Relaxed crystal structures

SiOS (I212121), relaxed in r2SCAN+rVV10:
{"group": "I2_12_12_1", "cell": {"a": 4.713, "b": 5.591, "c": 8.214}, "sites": [["Si", "4c", 0, 0.25, 0.113], ["O", "4b", 0.25, 0.3661, 0], ["S", "4a", 0.2367, 0, 0.25]]}

SiB2CS2 (P3m1), relaxed in r2SCAN:
{"group": "P3m1", "cell": {"a": 3.066, "c": 29.088}, "sites": [["S", "1a", 0, 0, 0], ["B", "1c", "2/3", "1/3", 0.0298], ["C", "1c", "2/3", "1/3", 0.0845], ["Si", "1b", "1/3", "2/3", 0.1066], ["C", "1b", "1/3", "2/3", 0.1713], ["Si", "1a", 0, 0, 0.193], ["C", "1a", 0, 0, 0.2578], ["Si", "1c", "2/3", "1/3", 0.2797], ["B", "1c", "2/3", "1/3", 0.3494], ["S", "1b", "1/3", "2/3", 0.3779], ["S", "1c", "2/3", "1/3", 0.5087], ["B", "1b", "1/3", "2/3", 0.5373], ["B", "1b", "1/3", "2/3", 0.5957], ["S", "1a", 0, 0, 0.6242], ["S", "1b", "1/3", "2/3", 0.7546], ["B", "1a", 0, 0, 0.7832], ["B", "1a", 0, 0, 0.8416], ["S", "1c", "2/3", "1/3", 0.8702]]}

SiB2CS2 (P3m1), relaxed in r2SCAN+rVV10:
{"group": "P3m1", "cell": {"a": 3.062, "c": 55.982}, "sites": [["S", "1a", 0, 0, 0], ["B", "1c", "2/3", "1/3", 0.0155], ["C", "1c", "2/3", "1/3", 0.0439], ["Si", "1b", "1/3", "2/3", 0.0554], ["C", "1b", "1/3", "2/3", 0.089], ["Si", "1a", 0, 0, 0.1003], ["C", "1a", 0, 0, 0.1339], ["Si", "1c", "2/3", "1/3", 0.1452], ["C", "1c", "2/3", "1/3", 0.1788], ["Si", "1b", "1/3", "2/3", 0.1901], ["C", "1b", "1/3", "2/3", 0.2238], ["Si", "1a", 0, 0, 0.235], ["C", "1a", 0, 0, 0.2687], ["Si", "1c", "2/3", "1/3", 0.28], ["B", "1c", "2/3", "1/3", 0.3162], ["S", "1b", "1/3", "2/3", 0.331], ["S", "1c", "2/3", "1/3", 0.3925], ["B", "1b", "1/3", "2/3", 0.4074], ["B", "1b", "1/3", "2/3", 0.4377], ["S", "1a", 0, 0, 0.4526], ["S", "1b", "1/3", "2/3", 0.5141], ["B", "1a", 0, 0, 0.529], ["B", "1a", 0, 0, 0.5593], ["S", "1c", "2/3", "1/3", 0.5741], ["S", "1a", 0, 0, 0.6356], ["B", "1c", "2/3", "1/3", 0.6505], ["B", "1c", "2/3", "1/3", 0.6808], ["S", "1b", "1/3", "2/3", 0.6957], ["S", "1c", "2/3", "1/3", 0.7572], ["B", "1b", "1/3", "2/3", 0.772], ["B", "1b", "1/3", "2/3", 0.8024], ["S", "1a", 0, 0, 0.8172], ["S", "1b", "1/3", "2/3", 0.8787], ["B", "1a", 0, 0, 0.8936], ["B", "1a", 0, 0, 0.9239], ["S", "1c", "2/3", "1/3", 0.9388]]}
